Relaxed crystal structures

Mg2GeSiP4 (Pc), relaxed in r2SCAN:
{"group": "Pn", "cell": {"a": 6.414, "b": 6.656, "c": 8.075, "beta": 90.11}, "sites": [["Mg", "2a", 0.993, 0.8416, 0.621], ["Mg", "2a", 0.4949, 0.6637, 0.3789], ["Si", "2a", 0.9971, 0.8204, 0.1255], ["Ge", "2a", 0.4976, 0.679, 0.8726], ["P", "2a", 0.349, 0.8054, 0.1119], ["P", "2a", 0.8623, 0.6936, 0.8921], ["P", "2a", 0.3893, 0.8574, 0.639], ["P", "2a", 0.8907, 0.6562, 0.3542]]}

MgAl2SiP4 (Cmc21), relaxed in r2SCAN:
{"group": "Cmc2_1", "cell": {"a": 7.851, "b": 13.271, "c": 6.373}, "sites": [["Mg", "4a", 0, 0.1673, 0], ["Si", "4a", 0, 0.664, -0.0026], ["Al", "8b", 0.2408, 0.4162, -0.003], ["P", "4a", 0, 0.1698, 0.3958], ["P", "4a", 0, 0.6613, 0.3512], ["P", "8b", 0.2337, 0.4149, 0.371]]}

MgCdSi2P4 (Pc), relaxed in r2SCAN:
{"group": "Pa", "cell": {"a": 6.609, "b": 8.004, "c": 6.396, "beta": 89.91}, "sites": [["Mg", "2a", 0.088, 0.3725, 0.993], ["Cd", "2a", 0.9121, 0.1314, 0.4983], ["Si", "2a", 0.0674, 0.8762, 0.9959], ["Si", "2a", 0.9308, 0.6244, 0.4964], ["P", "2a", 0.0528, 0.8572, 0.3497], ["P", "2a", 0.9444, 0.6436, 0.8497], ["P", "2a", 0.1065, 0.3983, 0.3891], ["P", "2a", 0.8956, 0.1066, 0.8977]]}

MgIn2SiP4 (Pmn21), relaxed in r2SCAN:
{"group": "Pmn2_1", "cell": {"a": 8.154, "b": 6.905, "c": 6.614}, "sites": [["Mg", "2a", 0, 0.154, 0], ["Si", "2a", 0, 0.8234, 0.5029], ["In", "4b", 0.2532, 0.6739, 0.0055], ["P", "2a", 0, 0.1295, 0.3845], ["P", "2a", 0, 0.8205, 0.8438], ["P", "4b", 0.2313, 0.6797, 0.3926]]}

MgIn2SiP4 (Pc), relaxed in r2SCAN:
{"group": "Pn", "cell": {"a": 6.626, "b": 7.008, "c": 8.009, "beta": 89.85}, "sites": [["In", "2a", 0.996, 0.8493, 0.622], ["In", "2a", 0.4981, 0.6744, 0.3745], ["Si", "2a", 0.9959, 0.8299, 0.1215], ["Mg", "2a", 0.4983, 0.6699, 0.8693], ["P", "2a", 0.3363, 0.8206, 0.1187], ["P", "2a", 0.8803, 0.6744, 0.8929], ["P", "2a", 0.3831, 0.8682, 0.6258], ["P", "2a", 0.8844, 0.6752, 0.3513]]}
